Relaxed structures from a DFT study of F on C's site at the C core of the basal 90° Shockley partial in SiC (P63mc)

They can include metastable forms and reference structures, such as a clean host or a free molecule. Learned potentials proposed many of the starting structures, and made any amorphous part.

The defect in the dipole's cell (C447FSi448, charge -1), relaxed in r2SCAN:
896
Lattice="19.5527 -20.1928 -1.5565 17.7566 20.1928 1.5522 0 0 12.3107" pbc="T T T"
C 8.892 -5.495 -0.052
C 17.577 -17.965 -0.024
Si 19.37 -17.342 -0.022
C 19.453 -15.448 -0.019
Si 15.939 -14.798 -0.017
Si 21.244 -14.822 -0.019
C 15.97 -12.908 -0.014
C 21.283 -12.918 -0.017
Si 14.207 -12.28 -0.013
Si 19.513 -12.288 -0.015
Si 24.853 -12.309 -0.019
C 14.207 -10.408 -0.011
C 19.521 -10.395 -0.012
C 24.867 -10.395 -0.014
Si 12.432 -9.799 -0.013
Si 17.744 -9.767 -0.01
Si 23.086 -9.754 -0.012
Si 28.434 -9.761 -0.013
C 12.417 -7.928 -0.017
C 17.723 -7.874 -0.006
C 23.077 -7.842 -0.008
C 28.444 -7.83 -0.008
Si 8.884 -7.349 -0.029
Si 14.174 -7.287 -0.007
Si 19.491 -7.241 -0.006
Si 24.86 -7.197 -0.007
Si 30.237 -7.206 -0.017
C 14.133 -5.411 -0.002
C 19.437 -5.35 -0.002
C 24.83 -5.284 -0.002
C 30.264 -5.287 -0.023
Si 10.652 -4.895 -0.014
Si 5.423 -4.791 -0.026
Si 15.874 -4.749 0.001
Si 21.202 -4.705 -0.005
Si 32.086 -4.689 -0.015
Si 26.62 -4.617 0.031
C 10.658 -3.067 -0.005
C 5.518 -2.907 -0.025
C 15.768 -2.858 0.011
C 21.085 -2.81 -0.006
C 32.167 -2.784 -0.023
Si 13.977 -2.254 0.018
Si 3.802 -2.226 -0.012
Si 19.263 -2.197 0.002
Si 24.641 -2.115 0.014
Si 30.378 -2.108 -0.032
C 4.005 -0.333 0.007
C 19.05 -0.312 0.006
C 36.013 -0.303 -0.017
Si 17.231 0.31 0.024
C 26.564 -2.683 0.091
C 13.735 -0.371 0.053
Si 11.906 0.214 0.11
Si 27.167 0.536 0.371
Si 9.08 0.152 1.107
C 8.138 -2.972 1.426
Si 25.076 0.534 1.406
C 20.229 -17.976 1.517
C 22.119 -15.462 1.519
C 16.805 -15.433 1.52
Si 18.585 -14.809 1.519
Si 23.922 -14.846 1.517
C 13.325 -12.886 1.527
C 18.623 -12.912 1.523
C 23.952 -12.932 1.519
Si 16.858 -12.284 1.524
Si 22.179 -12.293 1.522
C 11.55 -10.416 1.528
C 16.861 -10.4 1.527
C 22.191 -10.391 1.526
C 27.541 -10.406 1.525
Si 9.773 -9.811 1.526
Si 15.086 -9.781 1.529
Si 20.41 -9.761 1.528
Si 25.762 -9.753 1.526
C 9.768 -7.947 1.515
C 15.066 -7.899 1.53
C 20.392 -7.861 1.532
C 25.764 -7.829 1.531
Si 11.537 -7.342 1.527
Si 16.826 -7.258 1.533
Si 22.169 -7.224 1.531
Si 27.551 -7.187 1.535
C 11.521 -5.488 1.529
C 6.279 -5.44 1.508
C 16.774 -5.373 1.538
C 22.119 -5.329 1.534
C 27.559 -5.266 1.547
Si 8.049 -4.858 1.474
Si 13.245 -4.793 1.537
Si 18.526 -4.726 1.537
Si 23.893 -4.674 1.535
Si 29.387 -4.656 1.531
C 2.906 -2.861 1.524
C 18.409 -2.833 1.54
C 23.774 -2.78 1.538
C 29.456 -2.758 1.53
Si 6.443 -2.256 1.482
Si 11.379 -2.323 1.539
Si 16.604 -2.217 1.55
Si 21.936 -2.174 1.537
Si 33.123 -2.174 1.52
C 6.81 -0.401 1.459
C 1.352 -0.312 1.534
C 21.688 -0.292 1.535
C 33.362 -0.281 1.493
Si 3.166 0.309 1.539
Si 19.887 0.328 1.547
Si 35.166 0.336 1.514
Si 29.926 0.393 1.52
C 8.901 2.038 1.451
C 3.351 2.202 1.531
C 19.721 2.221 1.548
Si 10.713 2.711 1.543
Si 5.179 2.804 1.527
Si 21.464 2.865 1.544
Si 31.857 2.891 1.538
C 10.666 4.632 1.543
C 5.245 4.706 1.529
C 16.06 4.709 1.549
C 21.393 4.75 1.548
C 31.92 4.777 1.539
Si 7.054 5.304 1.523
Si 12.451 5.297 1.549
Si 17.83 5.353 1.547
Si 28.424 5.455 1.547
C 7.077 7.231 1.532
C 12.437 7.216 1.546
C 17.795 7.25 1.545
C 23.117 7.283 1.548
C 28.425 7.318 1.543
Si 10.65 7.849 1.544
Si 16.009 7.867 1.546
Si 21.34 7.889 1.546
Si 26.65 7.913 1.549
C 10.658 9.771 1.544
C 16.008 9.764 1.544
C 21.331 9.768 1.543
C 26.644 9.774 1.541
Si 14.23 10.401 1.545
Si 19.56 10.4 1.542
Si 24.869 10.385 1.54
C 14.255 12.309 1.545
C 19.579 12.291 1.54
C 24.87 12.252 1.534
Si 16.045 12.931 1.543
Si 21.355 12.908 1.537
C 16.103 14.825 1.543
C 21.402 14.79 1.535
Si 17.901 15.454 1.541
C 18.013 17.349 1.542
Si 16.264 17.996 1.542
C 13.161 -2.903 1.552
Si 27.662 -2.093 1.606
C 10.991 -0.452 1.604
C 16.375 -0.333 1.567
Si 14.541 0.278 1.598
C 14.37 2.172 1.563
C 30.081 2.286 1.555
C 24.908 2.386 1.553
Si 16.141 2.817 1.555
Si 26.66 2.99 1.602
C 26.662 4.845 1.574
Si 23.143 5.404 1.553
C 28.155 -0.24 1.735
C 8.895 -5.483 3.036
Si 5.434 -4.786 3.046
C 5.546 -2.9 3.03
Si 8.925 -2.534 3.023
Si 24.681 -2.119 3.046
F 8.889 -0.883 3.039
C 4.056 -0.334 3.046
C 24.406 -0.236 3.003
C 30.82 -0.249 3.01
Si 5.92 0.255 3.015
Si 32.565 0.359 3.045
Si 7.938 2.707 3.01
C 7.953 4.639 3.041
C 17.573 -17.964 3.055
Si 19.367 -17.341 3.055
C 19.451 -15.446 3.057
Si 15.95 -14.785 3.061
Si 21.243 -14.822 3.056
C 15.977 -12.9 3.064
C 21.282 -12.917 3.06
Si 14.209 -12.282 3.067
Si 19.512 -12.288 3.062
Si 24.857 -12.311 3.058
C 14.209 -10.41 3.068
C 19.521 -10.395 3.066
C 24.868 -10.395 3.064
Si 12.435 -9.804 3.067
Si 17.743 -9.768 3.068
Si 23.086 -9.755 3.066
Si 28.434 -9.759 3.067
C 12.422 -7.938 3.065
C 17.721 -7.875 3.071
C 23.077 -7.842 3.069
C 28.444 -7.828 3.075
Si 8.888 -7.345 3.051
Si 14.176 -7.291 3.068
Si 19.49 -7.242 3.071
Si 24.86 -7.198 3.069
Si 30.237 -7.205 3.075
C 14.137 -5.415 3.071
C 19.435 -5.352 3.075
C 24.833 -5.287 3.071
C 30.266 -5.288 3.082
Si 10.661 -4.887 3.069
Si 15.875 -4.749 3.077
Si 21.199 -4.707 3.073
Si 32.092 -4.697 3.07
Si 26.623 -4.62 3.076
C 10.655 -3.025 3.093
C 15.768 -2.857 3.085
C 21.078 -2.815 3.074
C 32.186 -2.802 3.072
C 26.572 -2.687 3.078
Si 13.973 -2.253 3.096
Si 3.825 -2.224 3.05
Si 19.259 -2.199 3.08
Si 30.416 -2.112 3.066
C 13.659 -0.376 3.143
C 19.037 -0.315 3.079
C 36.006 -0.301 3.063
Si 0.515 0.324 3.076
Si 17.233 0.309 3.093
Si 22.549 0.36 3.053
C 11.641 2.099 3.105
C 6.081 2.151 3.051
C 17.063 2.202 3.09
C 22.35 2.247 3.085
C 32.709 2.254 3.07
C 27.524 2.375 3.148
Si 2.488 2.83 3.075
Si 13.431 2.767 3.102
Si 18.817 2.842 3.085
Si 24.067 2.929 3.103
Si 34.485 2.869 3.067
Si 29.275 2.996 3.09
C 13.366 4.672 3.09
C 18.736 4.73 3.085
C 24.027 4.801 3.102
C 29.298 4.848 3.081
Si 9.752 5.269 3.08
Si 15.145 5.328 3.088
Si 20.495 5.374 3.085
Si 25.78 5.443 3.107
Si 31.069 5.433 3.078
C 9.757 7.206 3.081
C 15.118 7.235 3.085
C 20.461 7.263 3.083
C 25.768 7.309 3.092
Si 7.977 7.86 3.076
Si 13.328 7.856 3.085
Si 18.681 7.879 3.083
Si 23.993 7.904 3.086
Si 29.31 7.914 3.082
C 13.332 9.766 3.083
C 18.674 9.767 3.081
C 23.985 9.771 3.08
Si 11.553 10.418 3.083
Si 16.9 10.4 3.082
Si 22.215 10.397 3.08
C 11.572 12.344 3.085
C 16.925 12.299 3.081
C 22.226 12.279 3.076
Si 18.707 12.924 3.079
Si 24.001 12.88 3.07
Si 13.37 12.951 3.082
C 18.765 14.813 3.078
C 13.417 14.852 3.081
Si 20.553 15.44 3.075
Si 15.229 15.468 3.081
C 15.334 17.366 3.079
Si 18.926 17.986 3.08
Si 11.738 0.19 3.196
Si 27.874 0.563 3.442
Si 29.97 0.538 4.469
C 8.828 2.147 4.538
C 20.23 -17.977 4.588
C 22.118 -15.461 4.592
C 16.803 -15.436 4.599
Si 18.584 -14.81 4.598
Si 23.921 -14.847 4.59
C 13.323 -12.894 4.606
C 18.623 -12.913 4.601
C 23.952 -12.931 4.595
Si 16.858 -12.284 4.604
Si 22.18 -12.293 4.598
C 11.552 -10.417 4.607
C 16.861 -10.4 4.607
C 22.191 -10.39 4.604
C 27.539 -10.404 4.602
Si 9.775 -9.815 4.602
Si 15.086 -9.779 4.607
Si 20.41 -9.76 4.605
Si 25.762 -9.751 4.604
C 9.771 -7.953 4.59
C 15.065 -7.896 4.61
C 20.394 -7.858 4.609
C 25.762 -7.825 4.609
Si 11.539 -7.344 4.603
Si 16.825 -7.258 4.611
Si 22.171 -7.221 4.609
Si 27.546 -7.177 4.614
C 6.265 -5.457 4.589
C 11.528 -5.489 4.607
C 16.773 -5.374 4.616
C 22.126 -5.323 4.611
C 27.536 -5.241 4.625
Si 8.033 -4.888 4.586
Si 13.264 -4.811 4.619
Si 18.526 -4.726 4.615
Si 23.904 -4.667 4.608
Si 29.342 -4.604 4.607
C 8.083 -3.031 4.552
C 2.916 -2.855 4.593
C 13.21 -2.937 4.636
C 18.409 -2.834 4.619
C 23.808 -2.764 4.601
C 29.339 -2.63 4.602
Si 6.405 -2.28 4.583
Si 16.606 -2.219 4.625
Si 21.947 -2.172 4.606
Si 33.134 -2.174 4.601
C 6.619 -0.415 4.587
C 1.389 -0.313 4.608
C 16.39 -0.334 4.63
C 21.688 -0.292 4.584
C 33.363 -0.282 4.598
Si 3.239 0.299 4.624
Si 14.568 0.28 4.647
Si 19.884 0.328 4.607
Si 35.165 0.337 4.604
Si 25.115 0.387 4.602
C 3.367 2.192 4.607
C 14.386 2.174 4.634
C 19.714 2.22 4.622
C 24.954 2.285 4.634
C 30.139 2.388 4.618
Si 10.677 2.697 4.621
Si 5.194 2.792 4.615
Si 16.149 2.82 4.629
Si 21.456 2.865 4.621
Si 31.891 2.934 4.612
C 10.659 4.629 4.626
C 5.255 4.699 4.606
C 16.066 4.711 4.625
C 21.389 4.751 4.623
C 26.66 4.832 4.649
C 31.939 4.806 4.615
Si 7.067 5.289 4.606
Si 12.446 5.296 4.628
Si 17.833 5.355 4.623
Si 23.137 5.416 4.628
Si 28.424 5.444 4.63
C 7.08 7.226 4.61
C 12.437 7.218 4.624
C 17.798 7.251 4.622
C 23.113 7.291 4.625
C 28.425 7.312 4.623
Si 10.651 7.853 4.621
Si 16.011 7.869 4.622
Si 21.338 7.893 4.622
Si 26.65 7.912 4.627
C 10.659 9.775 4.621
C 16.008 9.766 4.62
C 21.33 9.77 4.618
C 26.644 9.771 4.618
Si 14.231 10.404 4.621
Si 19.56 10.402 4.619
Si 24.87 10.386 4.617
C 14.255 12.312 4.621
C 19.58 12.293 4.617
C 24.872 12.256 4.61
Si 16.046 12.932 4.619
Si 21.357 12.911 4.615
C 16.103 14.827 4.618
C 21.41 14.794 4.61
Si 17.902 15.456 4.617
C 18.014 17.352 4.617
Si 16.263 17.997 4.618
Si 11.452 -2.39 4.662
Si 27.38 -2.064 4.673
Si 26.666 2.971 4.676
C 26.892 -0.232 4.798
C 11.044 -0.572 4.864
Si 8.223 0.436 5.061
C 9.581 -0.579 5.609
Si 9.005 -2.382 6.023
C 17.577 -17.966 6.129
Si 19.369 -17.343 6.129
C 19.453 -15.448 6.134
Si 15.94 -14.798 6.138
Si 21.244 -14.822 6.132
C 15.971 -12.908 6.141
C 21.283 -12.917 6.137
Si 14.207 -12.28 6.143
Si 19.513 -12.288 6.139
Si 24.852 -12.304 6.136
C 14.208 -10.408 6.145
C 19.521 -10.395 6.144
C 24.865 -10.39 6.141
Si 12.433 -9.801 6.147
Si 17.744 -9.767 6.145
Si 23.084 -9.752 6.143
Si 28.434 -9.759 6.142
C 12.419 -7.931 6.149
C 17.722 -7.874 6.149
C 23.076 -7.84 6.147
C 28.444 -7.828 6.148
Si 8.889 -7.364 6.129
Si 19.491 -7.24 6.149
Si 24.859 -7.196 6.148
Si 30.237 -7.205 6.138
C 8.902 -5.52 6.112
C 30.264 -5.287 6.133
Si 5.417 -4.802 6.125
Si 21.201 -4.705 6.15
Si 32.086 -4.689 6.139
C 5.507 -2.92 6.112
C 21.084 -2.81 6.148
C 32.167 -2.784 6.132
Si 3.808 -2.216 6.142
Si 30.378 -2.108 6.122
C 24.229 -0.26 6.106
C 36.021 -0.303 6.131
C 30.643 -0.217 6.075
Si 0.517 0.323 6.138
Si 22.484 0.351 6.133
Si 32.499 0.37 6.116
C 32.697 2.255 6.148
Si 7.936 2.68 6.141
Si 2.489 2.833 6.144
Si 34.481 2.866 6.148
Si 23.994 12.871 6.149
Si 20.556 15.444 6.149
Si 14.176 -7.291 6.153
C 14.139 -5.416 6.162
C 19.437 -5.35 6.152
C 24.83 -5.283 6.154
Si 10.658 -4.902 6.154
Si 15.88 -4.751 6.159
Si 26.62 -4.617 6.187
C 10.675 -3.076 6.175
C 15.782 -2.861 6.17
C 26.564 -2.683 6.247
Si 13.999 -2.256 6.179
Si 19.262 -2.198 6.156
Si 24.64 -2.115 6.169
C 13.786 -0.371 6.203
C 4.075 -0.338 6.191
C 19.048 -0.313 6.158
Si 6.048 0.286 6.241
Si 17.229 0.309 6.173
C 11.684 2.119 6.165
C 6.054 2.19 6.171
C 17.06 2.202 6.171
C 22.341 2.246 6.155
C 27.512 2.353 6.227
Si 13.455 2.79 6.168
Si 18.817 2.84 6.165
Si 24.061 2.933 6.156
Si 29.266 2.944 6.173
C 7.954 4.654 6.151
C 13.381 4.688 6.165
C 18.736 4.728 6.163
C 24.024 4.802 6.16
C 29.291 4.817 6.167
Si 9.751 5.284 6.159
Si 15.155 5.336 6.163
Si 20.496 5.373 6.163
Si 25.779 5.441 6.181
Si 31.063 5.421 6.157
C 9.759 7.218 6.159
C 15.124 7.24 6.161
C 20.462 7.263 6.161
C 25.768 7.308 6.168
Si 7.977 7.865 6.152
Si 13.334 7.861 6.16
Si 18.681 7.879 6.161
Si 23.992 7.903 6.163
Si 29.311 7.914 6.16
C 13.336 9.768 6.159
C 18.674 9.767 6.158
C 23.984 9.77 6.157
Si 11.556 10.415 6.16
Si 16.9 10.401 6.159
Si 22.212 10.393 6.157
C 11.577 12.334 6.163
C 16.924 12.3 6.158
C 22.222 12.273 6.153
Si 13.373 12.949 6.162
Si 18.707 12.924 6.156
C 13.423 14.849 6.163
C 18.766 14.814 6.153
Si 15.232 15.467 6.159
C 15.341 17.365 6.158
Si 18.936 17.987 6.153
Si 11.984 0.218 6.258
Si 27.167 0.536 6.526
Si 9.392 0.229 7.381
C 8.077 -3.035 7.538
Si 8.035 -4.88 7.624
C 33.363 -0.281 7.646
Si 25.075 0.534 7.561
C 8.998 2.134 7.632
C 20.221 -17.977 7.672
Si 22.028 -17.359 7.669
C 22.114 -15.459 7.673
C 16.806 -15.434 7.675
Si 18.585 -14.81 7.674
Si 23.916 -14.837 7.668
C 13.326 -12.887 7.682
C 18.623 -12.913 7.678
C 23.949 -12.926 7.676
Si 16.858 -12.284 7.679
Si 22.177 -12.291 7.677
C 11.55 -10.419 7.686
C 16.862 -10.401 7.683
C 22.19 -10.389 7.681
C 27.54 -10.403 7.681
Si 9.775 -9.814 7.683
Si 15.087 -9.782 7.685
Si 20.409 -9.76 7.683
Si 25.761 -9.751 7.681
C 9.77 -7.952 7.675
C 15.068 -7.9 7.689
C 20.392 -7.86 7.687
C 25.763 -7.827 7.686
Si 11.535 -7.334 7.691
Si 16.827 -7.259 7.69
Si 22.168 -7.224 7.687
Si 27.551 -7.186 7.691
C 6.261 -5.457 7.665
C 11.518 -5.477 7.7
C 16.777 -5.374 7.696
C 22.119 -5.328 7.69
C 27.559 -5.265 7.702
Si 13.248 -4.791 7.698
Si 18.529 -4.726 7.694
Si 23.892 -4.674 7.691
Si 29.388 -4.655 7.686
C 2.897 -2.869 7.673
C 13.178 -2.903 7.715
C 18.415 -2.834 7.698
C 23.774 -2.78 7.693
C 29.457 -2.758 7.685
Si 6.374 -2.354 7.666
Si 11.408 -2.305 7.71
Si 16.613 -2.217 7.709
Si 21.935 -2.174 7.692
Si 33.124 -2.174 7.674
C 1.345 -0.314 7.682
C 16.39 -0.333 7.727
C 21.686 -0.292 7.69
Si 3.16 0.305 7.676
Si 19.884 0.328 7.702
Si 35.166 0.335 7.662
Si 29.927 0.393 7.675
C 3.338 2.199 7.69
C 14.379 2.177 7.721
C 19.718 2.22 7.703
C 30.081 2.286 7.71
C 24.907 2.386 7.708
Si 5.158 2.816 7.678
Si 10.755 2.773 7.702
Si 16.146 2.82 7.711
Si 21.462 2.865 7.699
Si 31.858 2.891 7.693
C 5.242 4.717 7.69
C 10.696 4.676 7.697
C 16.065 4.712 7.705
C 21.392 4.75 7.703
C 26.662 4.845 7.729
C 31.92 4.777 7.694
Si 7.053 5.318 7.669
Si 12.468 5.321 7.702
Si 17.833 5.355 7.702
Si 23.143 5.404 7.708
Si 28.424 5.454 7.702
C 7.074 7.243 7.69
C 12.447 7.233 7.701
C 17.797 7.251 7.7
C 23.117 7.282 7.703
C 28.425 7.318 7.698
Si 10.654 7.855 7.698
Si 16.011 7.87 7.701
Si 21.34 7.888 7.7
Si 26.65 7.912 7.705
C 10.659 9.776 7.7
C 16.008 9.766 7.699
C 21.33 9.766 7.696
C 26.644 9.772 7.697
Si 14.23 10.403 7.7
Si 19.559 10.399 7.697
Si 24.868 10.383 7.695
C 24.869 12.25 7.688
C 14.256 12.31 7.7
C 19.577 12.289 7.695
Si 16.046 12.931 7.698
Si 21.352 12.905 7.692
C 16.104 14.825 7.696
C 21.398 14.785 7.687
Si 17.902 15.454 7.693
C 18.017 17.349 7.69
Si 16.268 17.996 7.693
Si 27.662 -2.093 7.762
C 11.169 -0.423 7.796
Si 14.567 0.284 7.756
Si 26.659 2.99 7.758
C 6.739 -0.533 7.895
C 28.156 -0.24 7.891
C 8.258 -0.531 8.622
Si 8.809 -2.349 9.075
Si 7.943 2.737 9.136
C 17.572 -17.965 9.212
Si 19.364 -17.341 9.211
C 19.45 -15.447 9.213
Si 15.95 -14.785 9.216
Si 21.24 -14.82 9.211
C 15.977 -12.9 9.22
C 21.281 -12.916 9.216
Si 14.209 -12.282 9.223
Si 19.512 -12.288 9.218
Si 24.854 -12.308 9.213
C 14.208 -10.41 9.224
C 19.521 -10.395 9.222
C 24.867 -10.394 9.22
Si 12.434 -9.802 9.223
Si 17.743 -9.768 9.224
Si 23.085 -9.754 9.221
Si 28.434 -9.759 9.222
C 12.423 -7.936 9.223
C 17.722 -7.876 9.228
C 23.077 -7.842 9.225
C 28.444 -7.828 9.231
Si 8.885 -7.343 9.206
Si 14.177 -7.288 9.226
Si 19.49 -7.241 9.227
Si 24.86 -7.198 9.225
Si 30.238 -7.205 9.231
C 8.883 -5.486 9.186
C 14.139 -5.412 9.231
C 19.436 -5.352 9.232
C 24.833 -5.286 9.226
C 30.266 -5.288 9.238
Si 5.412 -4.816 9.213
Si 10.622 -4.835 9.215
Si 15.877 -4.748 9.235
Si 21.2 -4.707 9.23
Si 32.093 -4.697 9.225
Si 26.623 -4.62 9.231
C 5.495 -2.945 9.21
C 10.575 -2.945 9.227
C 15.775 -2.856 9.245
C 21.079 -2.815 9.231
C 32.187 -2.802 9.227
C 26.572 -2.687 9.233
Si 3.787 -2.242 9.212
Si 19.261 -2.199 9.238
Si 24.681 -2.119 9.201
Si 30.417 -2.112 9.221
C 3.957 -0.346 9.227
C 19.039 -0.315 9.238
C 35.997 -0.302 9.214
C 24.406 -0.237 9.158
C 30.821 -0.249 9.165
Si 5.744 0.25 9.246
Si 0.499 0.323 9.222
Si 22.548 0.36 9.208
Si 32.567 0.359 9.199
C 6.055 2.146 9.195
C 17.064 2.204 9.249
C 22.35 2.247 9.24
C 32.709 2.253 9.225
Si 18.818 2.843 9.242
Si 34.486 2.868 9.222
Si 29.275 2.996 9.246
C 7.949 4.656 9.193
C 13.376 4.683 9.246
C 18.737 4.73 9.241
C 29.298 4.848 9.236
Si 9.755 5.28 9.227
Si 15.152 5.334 9.245
Si 20.496 5.374 9.241
Si 31.07 5.432 9.234
C 9.757 7.213 9.236
C 15.122 7.239 9.241
C 20.462 7.263 9.239
C 25.768 7.309 9.248
Si 7.976 7.867 9.23
Si 13.332 7.861 9.242
Si 18.681 7.879 9.239
Si 23.992 7.903 9.242
Si 29.31 7.912 9.239
C 13.333 9.769 9.241
C 18.673 9.766 9.236
C 23.984 9.769 9.235
Si 11.554 10.419 9.239
Si 16.899 10.4 9.238
Si 22.212 10.392 9.235
C 11.572 12.345 9.241
C 16.923 12.298 9.237
C 22.22 12.271 9.231
Si 18.704 12.921 9.234
Si 23.993 12.87 9.226
Si 13.37 12.951 9.238
C 18.76 14.809 9.232
C 13.417 14.852 9.236
Si 20.547 15.434 9.227
Si 15.229 15.468 9.235
C 15.335 17.366 9.231
Si 18.921 17.984 9.23
Si 13.984 -2.247 9.256
C 13.706 -0.368 9.318
Si 17.236 0.31 9.256
C 11.668 2.122 9.27
C 27.524 2.375 9.303
Si 13.449 2.781 9.264
Si 24.066 2.929 9.258
C 24.027 4.8 9.257
Si 25.78 5.443 9.263
Si 11.825 0.221 9.368
Si 27.875 0.562 9.597
Si 8.297 0.214 10.412
Si 29.971 0.537 10.624
C 20.227 -17.976 10.748
Si 22.036 -17.356 10.748
C 22.116 -15.459 10.748
Si 23.918 -14.845 10.746
C 9.768 -7.946 10.747
C 6.26 -5.462 10.748
C 11.513 -5.467 10.746
Si 8.02 -4.866 10.715
C 8.05 -3.008 10.664
Si 6.369 -2.284 10.739
C 21.689 -0.292 10.74
C 8.774 2.08 10.674
Si 7.057 5.297 10.747
C 16.803 -15.436 10.755
Si 18.584 -14.81 10.755
C 13.322 -12.894 10.761
C 18.623 -12.913 10.757
C 23.952 -12.932 10.751
Si 16.858 -12.284 10.76
Si 22.178 -12.293 10.755
C 11.55 -10.416 10.761
C 16.861 -10.4 10.763
C 22.191 -10.391 10.759
C 27.54 -10.407 10.758
Si 9.774 -9.81 10.758
Si 15.086 -9.779 10.763
Si 20.41 -9.76 10.761
Si 25.762 -9.752 10.759
C 15.066 -7.896 10.765
C 20.394 -7.859 10.765
C 25.763 -7.827 10.764
Si 11.533 -7.329 10.75
Si 16.826 -7.258 10.767
Si 22.171 -7.222 10.765
Si 27.547 -7.178 10.769
C 16.774 -5.373 10.773
C 22.126 -5.323 10.767
C 27.536 -5.242 10.781
Si 13.251 -4.801 10.767
Si 18.527 -4.726 10.772
Si 23.904 -4.667 10.764
Si 29.342 -4.604 10.763
C 2.899 -2.863 10.759
C 13.182 -2.921 10.779
C 18.41 -2.834 10.777
C 23.809 -2.765 10.757
C 29.339 -2.63 10.758
Si 11.415 -2.364 10.789
Si 16.607 -2.217 10.785
Si 21.948 -2.172 10.763
Si 33.133 -2.175 10.757
Si 27.381 -2.064 10.828
C 6.552 -0.391 10.778
C 1.342 -0.314 10.767
C 16.393 -0.332 10.798
C 33.362 -0.283 10.755
Si 3.151 0.305 10.775
Si 14.574 0.285 10.824
Si 19.885 0.328 10.765
Si 35.162 0.336 10.761
Si 25.116 0.387 10.757
C 3.35 2.197 10.763
C 14.39 2.178 10.8
C 19.715 2.22 10.779
C 24.954 2.285 10.789
C 30.139 2.388 10.773
Si 10.665 2.678 10.769
Si 5.182 2.801 10.75
Si 16.152 2.822 10.79
Si 21.457 2.865 10.777
Si 31.891 2.933 10.767
Si 26.666 2.971 10.831
C 10.647 4.617 10.775
C 5.246 4.704 10.759
C 16.067 4.712 10.783
C 21.39 4.751 10.779
C 26.66 4.831 10.805
C 31.94 4.806 10.77
Si 12.444 5.291 10.78
Si 17.834 5.355 10.781
Si 23.137 5.416 10.784
Si 28.424 5.444 10.786
C 7.078 7.227 10.766
C 12.433 7.214 10.778
C 17.798 7.251 10.778
C 23.113 7.29 10.781
C 28.424 7.311 10.779
Si 10.649 7.852 10.776
Si 16.011 7.869 10.779
Si 21.338 7.891 10.778
Si 26.65 7.912 10.783
C 10.658 9.774 10.777
C 16.008 9.765 10.777
C 21.328 9.768 10.775
C 26.644 9.771 10.775
Si 14.23 10.404 10.778
Si 19.558 10.398 10.775
Si 24.869 10.385 10.773
C 14.255 12.312 10.777
C 19.574 12.287 10.773
C 24.869 12.254 10.766
Si 16.045 12.931 10.775
Si 21.349 12.901 10.77
C 16.101 14.826 10.774
C 21.392 14.778 10.767
Si 17.899 15.454 10.771
C 18.01 17.35 10.771
Si 16.26 17.996 10.772
C 10.996 -0.537 10.997
C 26.892 -0.232 10.954
C 9.446 -0.571 11.608
Si 8.985 -2.39 12.124
C 30.643 -0.217 12.231
C 24.23 -0.261 12.261
Si 0.503 0.324 12.306
Si 5.847 0.271 12.327
Si 22.485 0.351 12.289
Si 32.499 0.37 12.273
C 11.66 2.109 12.322
C 6.055 2.162 12.296
C 17.063 2.203 12.329
C 22.342 2.246 12.311
C 32.697 2.255 12.305
Si 7.908 2.711 12.251
Si 13.442 2.783 12.326
Si 18.818 2.84 12.322
Si 24.061 2.934 12.312
Si 29.267 2.944 12.328
Si 34.481 2.866 12.305
C 7.948 4.638 12.292
C 13.37 4.68 12.321
C 18.737 4.729 12.32
C 24.025 4.802 12.316
C 29.291 4.817 12.322
Si 9.749 5.271 12.311
Si 15.149 5.332 12.319
Si 20.496 5.373 12.319
Si 25.78 5.441 12.337
Si 31.063 5.421 12.312
C 9.756 7.206 12.314
C 15.12 7.236 12.317
C 20.462 7.263 12.318
C 25.768 7.308 12.324
Si 7.976 7.862 12.308
Si 13.328 7.853 12.317
Si 18.681 7.878 12.318
Si 23.992 7.903 12.319
Si 29.31 7.915 12.315
C 13.334 9.762 12.316
C 18.674 9.766 12.316
C 23.984 9.77 12.313
Si 11.555 10.413 12.317
Si 16.899 10.399 12.316
Si 22.212 10.392 12.313
C 11.577 12.332 12.318
C 16.923 12.298 12.315
C 22.22 12.271 12.309
Si 13.373 12.948 12.318
Si 18.705 12.922 12.312
Si 23.993 12.869 12.306
C 13.422 14.848 12.319
C 18.76 14.811 12.311
Si 20.548 15.436 12.308
Si 15.232 15.467 12.315
C 15.34 17.365 12.315
Si 18.919 17.983 12.313
C 27.512 2.353 12.382
